Relaxed point defects in TaSbRu (F-43m)

Each is one defect in a periodic cell, named by the atoms that it adds and removes. Nearby atoms may have rearranged, and its site needn't be the most stable one. Unless it was free, the lattice is the bulk crystal's, which may come from another functional.

One Ta vacancy (Ru16Sb16Ta15, charge -1, atomic moments summing to 1.6 μB), loosely relaxed in r2SCAN:
47
Lattice="-6.1534 6.1534 -6.1534 6.1534 6.1534 -6.1534 -6.1534 -6.1534 -6.1534" pbc="T T T"
Ru -4.6 4.606 -13.846
Ta -9.239 3.064 -12.303
Sb -6.157 3.083 -12.31
Ta -3.071 3.067 -12.294
Ta -6.147 6.156 -12.302
Sb -3.072 6.156 -12.305
Ru -4.628 1.542 -10.768
Ru -1.542 4.617 -10.769
Ru -4.595 7.708 -10.767
Ru 1.566 1.569 -10.731
Sb -3.052 9.251 -9.251
Sb -9.216 -3.084 -9.222
Ta -9.236 0.001 -9.245
Sb -6.155 -0.002 -9.228
Ta -3.068 0.021 -9.245
Sb 0.005 0.003 -9.224
Ta -6.169 3.084 -9.226
Sb -3.078 3.079 -9.231
Ta -0.014 3.072 -9.239
Ta -3.086 6.149 -9.217
Ta 3.084 6.14 -9.221
Sb -0.003 6.158 -9.234
Ta 0.021 9.245 -9.246
Ru -4.595 -1.542 -7.71
Ru -7.697 1.536 -7.697
Ru -1.543 1.542 -7.691
Ru -4.588 4.575 -7.722
Ru 1.526 4.613 -7.697
Ru -1.537 7.706 -7.707
Ru 4.582 7.69 -7.69
Sb -6.15 -3.089 -6.156
Ta -6.146 -0.007 -6.157
Sb -3.072 0 -6.154
Sb -6.149 3.071 -6.155
Ta -3.083 3.089 -6.154
Ta 3.085 3.09 -6.176
Sb -3.117 6.157 -6.156
Ta -0.024 6.156 -6.157
Sb 3.046 6.156 -6.155
Sb -0.001 3.077 -6.15
Ru -1.542 -1.539 -4.617
Ru -4.6 1.538 -4.607
Ru -1.535 4.609 -4.611
Ru 4.616 4.64 -4.642
Sb -3.079 -3.075 -3.078
Sb 0.004 0.003 -3.062
Ta 0.008 3.062 -3.063

One Ta vacancy (Ru16Sb16Ta15, charge -3, atomic moments summing to 1.6 μB), loosely relaxed in r2SCAN:
47
Lattice="-6.1534 6.1534 -6.1534 6.1534 6.1534 -6.1534 -6.1534 -6.1534 -6.1534" pbc="T T T"
Ru -4.626 4.625 -13.852
Sb -9.297 0.008 -12.303
Ta -6.158 0.002 -12.307
Sb -3.027 0.007 -12.304
Ta -9.229 3.074 -12.28
Sb -6.153 3.082 -12.311
Ta -3.076 3.073 -12.332
Sb -3.076 6.151 -12.308
Sb 0.002 9.276 -12.303
Ru -4.62 1.535 -10.774
Ru -1.532 4.611 -10.779
Ru -4.619 7.686 -10.773
Ru -10.644 1.64 -10.668
Sb -9.26 -3.042 -9.262
Sb 0.003 0.007 -9.326
Sb -3.051 3.055 -9.255
Sb -3.105 -3.104 -9.201
Ta -9.228 0.029 -9.236
Sb -6.153 -0.001 -9.227
Ta -3.076 -0.021 -9.237
Ta -6.146 3.083 -9.227
Ta 0.03 3.07 -9.24
Ta -3.076 6.137 -9.227
Sb -0.001 6.153 -9.233
Ta 3.074 6.168 -9.229
Ta -0.017 9.238 -9.24
Ru 4.525 7.751 -7.77
Ru -4.625 -1.543 -7.685
Ru -7.678 1.536 -7.681
Ru -1.533 1.531 -7.698
Ru -4.557 4.564 -7.745
Ru 1.532 4.631 -7.678
Ru -1.534 7.682 -7.688
Sb -6.151 -3.175 -6.15
Ta -6.152 -0.014 -6.154
Sb -3.076 0 -6.158
Ta 0.001 0.002 -6.168
Ta -3.076 3.082 -6.172
Sb -0.001 3.077 -6.155
Ta 3.074 3.08 -6.143
Ru -1.523 -1.524 -4.62
Ru -4.619 1.536 -4.624
Ru 4.531 4.545 -4.564
Ru -1.534 4.623 -4.629
Ta -0.019 3.07 -3.071
Sb -3.032 -3.029 -3.032
Sb 0.002 0.008 -3.028

One Ta vacancy (Ru16Sb16Ta15, charge -2, atomic moments summing to 0.8 μB), loosely relaxed in r2SCAN:
47
Lattice="-6.1534 6.1534 -6.1534 6.1534 6.1534 -6.1534 -6.1534 -6.1534 -6.1534" pbc="T T T"
Ru -4.613 4.619 -13.847
Sb -9.243 0.003 -12.307
Ta -6.146 0.003 -12.306
Sb -3.035 0.003 -12.307
Sb -0.001 3.042 -12.306
Ta -9.235 3.07 -12.304
Sb -6.151 3.083 -12.307
Ta -3.069 3.068 -12.321
Sb -3.075 6.155 -12.306
Ru -4.621 1.537 -10.772
Ru -1.539 4.616 -10.766
Ru -4.614 7.69 -10.772
Ru -10.713 1.572 -10.736
Sb -0.001 0.004 -9.265
Ta -9.234 0.005 -9.24
Sb -6.151 0.002 -9.227
Ta -3.07 -0.01 -9.241
Ta -6.156 3.085 -9.225
Sb -3.07 3.069 -9.242
Ta 0.002 3.07 -9.24
Sb 3.085 3.091 -9.219
Ta -3.081 6.149 -9.222
Sb 0.001 6.156 -9.232
Ta 3.08 6.16 -9.225
Ta -0.004 9.241 -9.241
Ru -4.612 -1.537 -7.69
Ru -7.692 1.538 -7.695
Ru -1.54 1.544 -7.694
Ru -4.571 4.588 -7.722
Ru 1.531 4.619 -7.69
Ru -1.529 7.694 -7.694
Ru 4.556 7.738 -7.746
Ta -6.152 -0.002 -6.154
Sb -3.075 0.003 -6.154
Ta 0.001 0.002 -6.157
Sb -6.155 3.108 -6.154
Ta -3.082 3.088 -6.162
Sb 0.001 3.077 -6.153
Ta 3.08 3.085 -6.15
Ru -1.538 -1.539 -4.619
Ru -4.614 1.537 -4.619
Ru -1.529 4.616 -4.616
Ru 4.559 4.567 -4.574
Sb -3.091 3.094 -3.093
Ta -0.005 3.069 -3.069
Sb 3.063 3.064 -3.063
Sb -0.001 0.002 -3.047

One Ru vacancy (Ru15Sb16Ta16, charge +3, atomic moments summing to 0.9 μB), relaxed in r2SCAN:
47
Lattice="-6.1534 6.1534 -6.1534 6.1534 6.1534 -6.1534 -6.1534 -6.1534 -6.1534" pbc="T T T"
Ta -6.15 3.089 -15.39
Ru -4.591 4.632 -13.871
Ru -7.705 1.554 -13.834
Ta -6.155 0.003 -12.307
Ta 0.011 0.022 -12.288
Ta -9.244 3.053 -12.287
Sb -6.132 3.089 -12.321
Ta -3.075 3.074 -12.309
Sb -3.071 6.147 -12.294
Ta -6.143 6.161 -12.322
Sb -9.295 0.065 -12.245
Ru -7.705 -1.525 -10.755
Ru -4.614 1.538 -10.772
Ru -7.705 4.597 -10.798
Ru -1.525 4.596 -10.755
Ta -9.244 0.023 -9.257
Sb 0.061 0.06 -9.294
Ta 0.013 3.053 -9.257
Ta -6.15 -3.08 -9.22
Sb -6.132 -0.011 -9.221
Ta -3.075 0.001 -9.236
Ta -6.158 3.076 -9.234
Sb -3.096 3.09 -9.22
Ta -3.085 6.157 -9.222
Sb -0.007 6.166 -9.224
Ru -4.591 -1.561 -7.677
Ru -7.705 1.512 -7.713
Ru -1.525 1.555 -7.714
Ru -4.634 4.632 -7.678
Ru 1.518 4.591 -7.719
Sb -3.071 0.016 -6.163
Sb -6.159 3.064 -6.164
Ta -3.085 3.089 -6.153
Ta 3.069 3.07 -6.17
Sb 3.052 6.144 -6.166
Sb -6.092 -3.138 -6.096
Ta -6.143 -0.012 -6.149
Sb -0.007 3.086 -6.144
Ru -4.614 1.536 -4.619
Ru 1.539 1.538 -4.62
Ru 4.626 4.628 -4.643
Sb -3.134 -3.135 -3.139
Ta -3.085 -0.014 -3.087
Sb -0.006 -0.007 -3.093
Sb -3.071 3.067 -3.072
Sb 3.083 3.086 -3.09
Ru -1.527 1.513 -1.528

One Sb vacancy (Ru16Sb15Ta16, charge -2, atomic moments summing to 0.7 μB), relaxed in r2SCAN:
47
Lattice="-6.1534 6.1534 -6.1534 6.1534 6.1534 -6.1534 -6.1534 -6.1534 -6.1534" pbc="T T T"
Ru -4.633 4.606 -13.836
Sb -9.21 0.017 -12.296
Sb -6.164 3.034 -12.301
Ta -3.073 3.087 -12.316
Ta -6.202 6.101 -12.259
Sb -3.097 6.19 -12.344
Ru -1.534 -1.531 -10.764
Ru -4.573 1.528 -10.783
Ru 1.512 1.536 -10.773
Ru -1.558 4.648 -10.808
Ru -7.672 4.564 -10.72
Sb -6.165 0.011 -9.279
Sb 0.003 6.148 -9.265
Ta -3.073 -0.007 -9.225
Sb 0.002 0.006 -9.203
Ta -9.24 0.068 -9.244
Ta -6.06 3.078 -9.234
Sb -3.026 3.078 -9.233
Ta 0.031 3.075 -9.236
Ta 3.067 6.086 -9.226
Ta -3.072 6.159 -9.245
Ta -0.012 9.229 -9.234
Sb 3.066 9.231 -9.234
Ru -7.69 -4.604 -7.69
Ru -4.637 -1.522 -7.704
Ru -1.558 1.503 -7.662
Ru -7.673 1.592 -7.748
Ru -4.574 4.624 -7.687
Ru 1.514 4.616 -7.696
Ru -1.533 7.682 -7.706
Sb -6.15 -3.047 -6.152
Ta -6.202 0.052 -6.212
Sb 0.004 3.047 -6.163
Sb -6.163 3.122 -6.165
Ta -3.073 3.065 -6.154
Ta 3.067 3.085 -6.232
Ta 0.03 6.124 -6.188
Sb 3.097 6.138 -6.171
Ta -6.125 -6.125 -6.128
Ta -3.086 -3.087 -6.08
Sb -3.098 -0.034 -6.123
Ru -4.635 1.546 -4.635
Ru 1.516 1.52 -4.613
Ru -1.535 4.602 -4.628
Ta -0.008 3.077 -3.082
Sb 3.066 3.077 -3.079
Sb -0.01 -0.007 -3.035

One interstitial Ta atom (Ru16Sb16Ta17, charge +1, atomic moments summing to 1.5 μB), relaxed in r2SCAN:
49
Lattice="-6.1534 6.1534 -6.1534 6.1534 6.1534 -6.1534 -6.1534 -6.1534 -6.1534" pbc="T T T"
Sb -6.091 6.09 -15.321
Ru -1.539 1.539 -13.835
Ru -4.617 4.615 -13.842
Ta -3.122 3.127 -12.356
Sb -9.21 0.003 -12.301
Ta -9.212 3.068 -12.306
Sb -6.159 3.066 -12.298
Sb -3.073 6.175 -12.303
Ta -0.006 6.167 -12.305
Sb -0.007 9.222 -12.297
Ru -1.541 -1.532 -10.765
Ru -10.774 1.524 -10.782
Ru -4.602 1.535 -10.768
Ta -1.529 1.542 -10.764
Ru -7.689 4.607 -10.768
Ru -1.552 4.608 -10.782
Ru 1.536 7.69 -10.767
Ta -3.124 -0.053 -9.182
Ta -9.212 -0.001 -9.238
Sb -6.162 0.005 -9.239
Sb -9.231 3.062 -9.244
Ta -6.161 3.074 -9.23
Sb -3.136 3.14 -9.168
Ta 0.04 3.125 -9.186
Ta -3.075 6.166 -9.234
Sb -0.006 6.15 -9.24
Sb -3.069 9.217 -9.237
Ta -0.002 9.217 -9.23
Ru -4.616 -1.537 -7.694
Ru -7.689 1.538 -7.697
Ru -1.553 1.523 -7.701
Ru -4.607 4.614 -7.692
Ru 1.561 4.623 -7.687
Ru -1.532 7.688 -7.696
Sb -6.09 -3.013 -6.216
Sb -0.006 3.066 -6.159
Ta 3.073 3.075 -6.161
Ta -6.101 6.101 -6.204
Ta 0.005 6.147 -6.158
Sb 3.025 6.093 -6.211
Sb -3.073 0.002 -6.13
Ta -0.007 0.001 -6.141
Ta -3.075 3.07 -6.14
Ru 1.538 1.539 -4.617
Ru -1.532 4.607 -4.618
Ta -3.079 -0.008 -3.08
Sb -0.006 0.007 -3.086
Sb -3.069 3.069 -3.087
Ta -0.001 3.073 -3.092

One interstitial Sb atom (Ru16Sb17Ta16, charge +1), loosely relaxed in r2SCAN:
49
Lattice="-6.1534 6.1534 -6.1534 6.1534 6.1534 -6.1534 -6.1534 -6.1534 -6.1534" pbc="T T T"
Ru -4.722 7.577 -17.02
Sb -6.192 6.104 -15.4
Ru -4.627 4.585 -13.878
Sb -1.703 10.509 -13.856
Ta -9.259 3.025 -12.397
Sb -6.181 3.034 -12.369
Sb -3.083 6.151 -12.363
Ta -3.105 3.075 -12.337
Ta -6.17 6.125 -12.348
Sb -3.199 0.081 -12.234
Ru -7.684 4.596 -10.854
Ru -4.663 1.523 -10.772
Ru -1.569 4.581 -10.81
Ru -4.665 7.633 -10.806
Ta -6.13 3.051 -9.366
Ta -9.262 -0.055 -9.264
Sb -6.198 -0.023 -9.253
Ta -0.063 3.029 -9.267
Sb -3.102 3.053 -9.254
Ta -3.097 6.104 -9.263
Sb -0.019 6.099 -9.258
Ta -3.117 -0.027 -9.233
Sb -3.128 9.17 -9.209
Ta -0.028 9.177 -9.219
Ru -4.664 -1.562 -7.722
Ru -1.563 1.521 -7.725
Ru -7.701 1.556 -7.748
Ru -4.646 4.579 -7.727
Ru 1.545 4.598 -7.739
Ru -1.561 7.636 -7.725
Ru 4.574 7.676 -7.722
Sb -6.193 -3.111 -6.199
Ta -6.184 -0.05 -6.197
Sb -3.099 -0.048 -6.2
Ta -3.064 3.034 -6.183
Sb -0.003 3.063 -6.204
Sb -3.11 6.097 -6.196
Ta -0.042 6.106 -6.206
Ta 6.103 6.121 -6.179
Sb -6.037 2.94 -6.045
Ta 3.003 3.017 -5.982
Ru -1.562 4.576 -4.651
Ru -4.6 1.459 -4.61
Ru 4.565 4.571 -4.591
Sb -3.254 -3.236 -3.338
Ta -3.083 0.004 -3.154
Sb 0.038 0.038 -3.169
Sb -3.101 3.052 -3.104
Ta -0.04 3.054 -3.113

One interstitial Sb atom (Ru16Sb17Ta16, charge -1), loosely relaxed in r2SCAN:
49
Lattice="-6.1534 6.1534 -6.1534 6.1534 6.1534 -6.1534 -6.1534 -6.1534 -6.1534" pbc="T T T"
Sb -6.158 6.117 -15.376
Sb -2.129 9.96 -14.415
Ru -4.613 4.586 -13.851
Ta -9.211 3.012 -12.503
Sb -3.068 -0.016 -12.274
Sb -6.158 3.031 -12.309
Sb -0.048 3.006 -12.35
Ta -3.097 3.051 -12.324
Ta -6.154 6.111 -12.303
Sb -3.087 6.124 -12.31
Ta -0.008 12.214 -12.313
Ta -3.1 9.165 -12.116
Ru -7.593 4.669 -10.872
Ru -10.847 1.378 -10.846
Ru -4.582 1.49 -10.782
Ru -1.585 4.558 -10.778
Ru -4.646 7.639 -10.746
Ru -1.541 10.702 -10.722
Ta -5.984 3.009 -9.265
Sb -9.232 -3.049 -9.233
Ta -3.079 -0.063 -9.232
Ta -9.233 0.021 -9.234
Sb -6.155 -0.035 -9.24
Sb -3.077 3.024 -9.232
Ta -0.169 3.013 -9.204
Sb -6.122 6.126 -9.221
Ta -3.077 6.096 -9.234
Sb -0.03 6.121 -9.242
Ta 3.073 6.257 -9.231
Sb -3.08 9.153 -9.231
Ta 0.019 9.195 -9.214
Ru -4.616 -1.602 -7.742
Ru -1.574 1.491 -7.686
Ru -4.569 4.556 -7.689
Ru -1.511 7.639 -7.722
Ru -7.617 1.387 -7.622
Ru 1.44 4.671 -7.588
Ta -6.15 -0.087 -6.156
Sb -3.087 -0.02 -6.186
Sb 0 3.03 -6.156
Sb -3.069 6.122 -6.157
Ta -0.001 6.111 -6.163
Sb -6.104 3.005 -6.109
Ta -3.059 3.05 -6.144
Ru -4.595 1.526 -4.597
Ru -1.543 4.586 -4.615
Sb -4 -2.377 -4.029
Ta -0.023 3.045 -3.098
Ru -1.561 1.53 -1.562

Ta in place of one Sb atom (Ru16Sb15Ta17, charge +4, atomic moments summing to 1.5 μB), loosely relaxed in r2SCAN:
48
Lattice="-6.1534 6.1534 -6.1534 6.1534 6.1534 -6.1534 -6.1534 -6.1534 -6.1534" pbc="T T T"
Ta -3.081 6.103 -15.383
Ru -4.635 4.618 -13.84
Ta -12.292 0.007 -12.304
Sb -9.212 0.009 -12.302
Sb -6.159 3.047 -12.309
Ta -3.078 3.081 -12.315
Sb -0.002 3.088 -12.307
Sb -3.104 6.163 -12.319
Ta -0.041 6.168 -12.329
Ru -1.537 -1.532 -10.772
Ru -4.601 1.529 -10.783
Ru -1.535 4.626 -10.786
Ru 1.517 7.687 -10.785
Ru -10.682 1.616 -10.695
Ru -7.758 4.526 -10.684
Sb -6.159 0.002 -9.264
Ta -3.078 -0.004 -9.23
Sb -0.002 0.005 -9.224
Ta -9.201 3.08 -9.232
Ta -6.054 3.078 -9.233
Sb -3.059 3.078 -9.232
Ta -0.04 3.076 -9.236
Ta -3.078 6.158 -9.239
Sb -0.003 6.151 -9.245
Ta -0.006 9.23 -9.234
Sb 3.068 9.231 -9.233
Ru -7.758 1.627 -7.785
Ru 1.624 4.536 -7.776
Ru -7.69 -4.615 -7.689
Ru -4.635 -1.529 -7.694
Ru -1.535 1.525 -7.685
Ru -4.601 4.624 -7.688
Ru -1.536 7.683 -7.697
Ta -3.081 -3.072 -6.208
Sb -6.157 3.109 -6.157
Ta -3.078 3.072 -6.153
Sb -0.004 3.067 -6.16
Ta 0.015 6.146 -6.165
Sb 3.095 6.147 -6.164
Sb -3.105 -0.008 -6.149
Ta -0.041 -0.017 -6.143
Ta 3.072 3.071 -6.107
Ru 1.517 1.526 -4.624
Ru -1.536 4.614 -4.628
Ta -3.081 0.051 -3.086
Ta -0.006 3.077 -3.081
Sb 3.068 3.077 -3.08
Sb -0.004 0.001 -3.049

Ta in place of one Sb atom (Ru16Sb15Ta17, charge -2, atomic moments summing to 1.5 μB), relaxed in r2SCAN:
48
Lattice="-6.1534 6.1534 -6.1534 6.1534 6.1534 -6.1534 -6.1534 -6.1534 -6.1534" pbc="T T T"
Ru -4.624 4.616 -13.843
Sb -9.237 0.005 -12.307
Ta -6.165 0.008 -12.303
Sb -6.154 3.082 -12.308
Ta -3.078 3.076 -12.311
Sb -3.071 6.159 -12.315
Ru -4.609 1.531 -10.78
Ru -1.546 4.622 -10.78
Ta -9.231 0.029 -9.235
Sb -6.154 0.003 -9.228
Ta -3.078 -0.001 -9.235
Sb -0.001 0.003 -9.238
Ta -6.176 3.076 -9.235
Sb -3.077 3.078 -9.233
Ta 0.021 3.076 -9.235
Ta -3.077 6.152 -9.235
Sb -0.001 6.153 -9.228
Ta -0.001 9.23 -9.234
Ru -4.624 -1.533 -7.695
Ru -1.546 1.531 -7.69
Ru -7.707 1.555 -7.713
Ru -4.609 4.621 -7.69
Ru 1.553 4.598 -7.713
Ru -1.531 7.685 -7.695
Sb -6.155 -3.081 -6.155
Sb -3.072 -0.002 -6.153
Ta 0.01 0.009 -6.166
Sb -6.154 3.073 -6.157
Ta -3.077 3.076 -6.159
Sb -0.001 3.083 -6.159
Ta 3.076 3.076 -6.187
Sb 3.069 6.15 -6.161
Ta -3.078 -3.077 -6.129
Ta -6.143 -0.008 -6.149
Ru -4.601 -4.599 -4.604
Ru -1.555 -1.554 -4.603
Ru -4.625 1.536 -4.626
Ru 1.529 1.531 -4.622
Ru -1.531 4.616 -4.626
Ru 4.622 4.622 -4.622
Ta -3.078 -3.076 -3.081
Ta -3.078 -0.029 -3.082
Sb 0 0 -3.084
Sb -3.078 3.077 -3.079
Ta -0.001 3.076 -3.082
Sb 3.076 3.078 -3.08
Ru -1.531 1.536 -1.536
Ta -0.013 -0.01 -0.014

Ta in place of one Sb atom (Ru16Sb15Ta17, charge -4), relaxed in r2SCAN:
48
Lattice="-6.1534 6.1534 -6.1534 6.1534 6.1534 -6.1534 -6.1534 -6.1534 -6.1534" pbc="T T T"
Ru -4.622 4.614 -13.845
Ta -6.167 0.004 -12.307
Sb -6.153 3.08 -12.311
Ta -3.079 3.076 -12.308
Ta -6.141 6.159 -12.316
Sb -3.073 6.154 -12.31
Ru -1.533 -1.532 -10.773
Ru -4.608 1.534 -10.777
Ru -1.548 4.618 -10.777
Sb -6.153 0 -9.231
Ta -3.079 0.003 -9.235
Sb -0.003 0 -9.236
Ta -9.23 0.081 -9.235
Ta -6.219 3.075 -9.236
Sb -3.078 3.078 -9.233
Ta 0.062 3.078 -9.233
Ta -3.077 6.148 -9.235
Sb -0.002 6.156 -9.232
Ta -0.001 9.229 -9.235
Ru -7.686 -4.615 -7.69
Ru -4.622 -1.534 -7.698
Ru -7.66 1.508 -7.665
Ru -1.548 1.534 -7.693
Ru -4.608 4.619 -7.693
Ru 1.505 4.645 -7.667
Ru -1.533 7.686 -7.697
Sb -6.157 -3.078 -6.158
Ta -6.141 -0.004 -6.153
Sb -3.073 0.001 -6.157
Sb -6.152 3.076 -6.155
Ta -3.076 3.077 -6.163
Sb -0.002 3.079 -6.155
Ta 3.075 3.076 -6.239
Ta 6.138 6.147 -6.164
Sb -3.083 6.154 -6.156
Sb 3.071 6.154 -6.157
Ta -3.076 -3.077 -6.077
Ru -4.647 -4.643 -4.648
Ru -1.507 -1.508 -4.649
Ru -4.622 1.538 -4.626
Ru 1.531 1.532 -4.62
Ru -1.533 4.614 -4.625
Ta -3.077 -3.076 -3.081
Ta -3.079 -0.081 -3.082
Sb 0.001 0.003 -3.082
Sb -3.077 3.077 -3.08
Ta -0.001 3.076 -3.082
Sb 3.076 3.078 -3.081

Ta in place of one Sb atom (Ru16Sb15Ta17, charge -3, atomic moments summing to 0.7 μB), relaxed in r2SCAN:
48
Lattice="-6.1534 6.1534 -6.1534 6.1534 6.1534 -6.1534 -6.1534 -6.1534 -6.1534" pbc="T T T"
Ru -4.619 4.617 -13.844
Sb -9.245 0.009 -12.303
Ta -6.171 0.003 -12.308
Sb -6.153 3.08 -12.313
Ta -3.078 3.076 -12.312
Ta -6.136 6.158 -12.315
Sb -3.064 6.162 -12.318
Ru -4.606 1.529 -10.782
Ru 1.511 1.539 -10.773
Ru -7.667 4.615 -10.773
Ru -1.549 4.624 -10.783
Ru -4.619 7.685 -10.776
Sb -6.153 -0.002 -9.231
Ta -3.078 -0.001 -9.235
Sb -0.003 -0.003 -9.235
Ta -9.23 0.066 -9.235
Ta -6.175 3.076 -9.236
Sb -3.078 3.078 -9.233
Ta 0.02 3.077 -9.234
Ta -3.077 6.153 -9.235
Sb -0.002 6.157 -9.231
Ta -0.001 9.229 -9.234
Ru -4.619 -1.533 -7.694
Ru -7.666 1.539 -7.696
Ru -1.549 1.529 -7.687
Ru -4.606 4.624 -7.687
Ru 1.511 4.615 -7.696
Ru -1.536 7.686 -7.694
Sb -6.157 -3.078 -6.161
Ta -6.137 -0.004 -6.154
Sb -3.065 -0.006 -6.15
Sb -6.152 3.076 -6.153
Ta -3.077 3.077 -6.158
Sb -0.002 3.079 -6.153
Ta 3.075 3.076 -6.224
Sb 3.062 6.147 -6.165
Ta 6.133 6.149 -6.162
Ta -3.077 -3.077 -6.092
Ru -4.62 1.535 -4.626
Ru -1.536 4.617 -4.626
Ru 4.617 4.621 -4.623
Ta -3.078 -3.076 -3.08
Ta -3.079 -0.065 -3.082
Sb 0.002 0.004 -3.082
Sb -3.078 3.077 -3.079
Ta -0.001 3.077 -3.082
Sb 3.076 3.078 -3.08
Ru -1.536 1.535 -1.537

Ru in place of one Ta atom (Ru17Sb16Ta15, charge +1, atomic moments summing to 1.9 μB), relaxed in r2SCAN:
48
Lattice="-6.1534 6.1534 -6.1534 6.1534 6.1534 -6.1534 -6.1534 -6.1534 -6.1534" pbc="T T T"
Ru -4.615 4.584 -13.863
Ru -1.571 7.676 -13.876
Ta -9.253 3.049 -12.346
Ta -3.086 3.049 -12.3
Sb -6.17 3.062 -12.323
Sb -3.094 6.138 -12.323
Sb -0.016 9.18 -12.322
Ru -4.634 1.534 -10.773
Ru -1.572 4.597 -10.771
Ru -4.614 7.69 -10.784
Ta -9.253 -0.039 -9.258
Ta -3.086 0.007 -9.258
Sb 3.024 3.029 -9.278
Ta -0.044 3.053 -9.254
Sb -3.057 9.247 -9.277
Ta 0.013 9.221 -9.254
Sb -6.17 -0.016 -9.245
Sb -0.017 -0.016 -9.211
Ta -6.198 3.067 -9.24
Sb -3.129 3.094 -9.213
Sb -0.017 6.137 -9.247
Ta 3.067 6.114 -9.236
Ta -3.1 6.161 -9.236
Ru -4.615 -1.556 -7.723
Ru -1.572 1.536 -7.71
Ru -4.676 4.642 -7.665
Ru 1.519 4.587 -7.72
Ru -1.552 7.687 -7.721
Sb -6.171 -3.057 -6.17
Ta -6.17 -0.017 -6.17
Sb -3.094 -0.016 -6.169
Ta -0.016 -0.016 -6.171
Sb -0.017 3.06 -6.17
Ta 3.067 3.071 -6.193
Sb -3.063 6.137 -6.17
Ta -0.016 6.137 -6.17
Sb 3.03 6.138 -6.169
Ta -3.1 3.071 -6.146
Ru -4.676 -4.675 -4.676
Ru 4.642 4.642 -4.676
Ru -1.571 -1.569 -4.631
Ru -4.614 1.523 -4.617
Ru -1.552 4.586 -4.62
Sb -0.016 -0.015 -3.127
Sb -3.057 3.03 -3.06
Ta 0.013 3.053 -3.087
Ru -1.511 1.478 -1.511
Ru -0.017 -0.017 -0.018

Ru in place of one Sb atom (Ru17Sb15Ta16, charge -2, atomic moments summing to 2.8 μB), relaxed in r2SCAN:
48
Lattice="-6.1534 6.1534 -6.1534 6.1534 6.1534 -6.1534 -6.1534 -6.1534 -6.1534" pbc="T T T"
Ta -3.083 6.243 -15.377
Ru -4.612 4.623 -13.847
Ta -3.081 9.219 -12.4
Sb -9.246 0.017 -12.294
Sb -6.15 3.077 -12.317
Ta -3.081 3.071 -12.314
Ta -6.138 6.159 -12.316
Sb -3.058 6.16 -12.315
Ru -4.609 1.522 -10.789
Ru 1.5 1.552 -10.758
Ru -7.652 4.622 -10.776
Ru -1.553 4.615 -10.774
Ru -4.61 7.69 -10.783
Sb -6.149 -0.007 -9.234
Ta -3.081 -0.004 -9.24
Sb -0.008 -0.007 -9.229
Ru -9.19 3.071 -9.238
Ta -6.189 3.078 -9.232
Sb -3.098 3.078 -9.233
Ta -0.012 3.076 -9.236
Ta -3.08 6.156 -9.229
Sb -0.006 6.161 -9.241
Sb -3.074 9.231 -9.232
Ta 0.001 9.229 -9.233
Ru -4.611 -1.537 -7.687
Ru -7.65 1.532 -7.689
Ru -1.552 1.536 -7.695
Ru -4.608 4.63 -7.681
Ru 1.503 4.6 -7.714
Ru -1.539 7.688 -7.689
Sb -6.161 -3.072 -6.164
Ta -6.138 -0.005 -6.153
Sb -3.058 -0.004 -6.151
Ta -3.079 3.082 -6.155
Sb -0.005 3.073 -6.152
Ta -0.008 6.148 -6.164
Sb 3.061 6.138 -6.172
Ta 6.141 6.156 -6.155
Ta -3.083 -3.066 -6.067
Sb -6.148 3.077 -6.148
Ru -4.61 1.529 -4.621
Ru -1.539 4.622 -4.623
Ru 4.613 4.616 -4.628
Ta -3.081 -0.084 -3.092
Sb 0.006 0.011 -3.08
Sb -3.075 3.079 -3.08
Ta 0.001 3.078 -3.082
Ru -1.541 1.53 -1.541

Ru in place of one Sb atom (Ru17Sb15Ta16, charge -4, atomic moments summing to 0.9 μB), loosely relaxed in r2SCAN:
48
Lattice="-6.1534 6.1534 -6.1534 6.1534 6.1534 -6.1534 -6.1534 -6.1534 -6.1534" pbc="T T T"
Ta -3.075 6.276 -15.374
Ru -4.612 4.617 -13.852
Ru -7.697 1.541 -13.844
Ta -3.08 9.223 -12.449
Sb -9.244 0.005 -12.306
Ta -6.178 0.009 -12.302
Sb -6.145 3.081 -12.321
Ta -3.078 3.073 -12.308
Sb -3.067 6.148 -12.303
Ta -6.132 6.169 -12.329
Ru -7.697 -1.534 -10.771
Ru -4.618 1.534 -10.778
Ru 1.49 1.506 -10.806
Ru -1.543 4.609 -10.767
Ru -7.626 4.675 -10.84
Sb -6.145 -0.01 -9.23
Ta -3.078 0.004 -9.239
Sb -0.005 -0.006 -9.238
Ru -9.195 3.077 -9.231
Ta -6.28 3.076 -9.235
Sb -3.092 3.079 -9.232
Ta 0.091 3.082 -9.23
Ta -3.079 6.149 -9.231
Sb -0.008 6.165 -9.231
Ta -0.002 9.23 -9.236
Ru -4.611 -1.541 -7.694
Ru -1.542 1.544 -7.703
Ru -4.62 4.62 -7.691
Ru -7.624 1.47 -7.636
Ru 1.467 4.664 -7.648
Sb -6.159 -3.08 -6.164
Sb -3.066 0.009 -6.164
Ta -3.079 3.08 -6.162
Ta 6.135 6.148 -6.163
Sb 3.061 6.151 -6.16
Ta -6.131 -0.017 -6.142
Sb -6.149 3.071 -6.148
Sb -0.007 3.08 -6.148
Ta -3.075 -3.063 -6.036
Ru -4.613 1.532 -4.618
Ru 1.54 1.539 -4.625
Ru 4.611 4.615 -4.63
Ta -3.081 -0.137 -3.089
Sb 0.005 0.009 -3.087
Sb -3.076 3.072 -3.079
Ta -0.002 3.075 -3.081
Sb 3.077 3.078 -3.085
Ru -1.541 1.528 -1.543
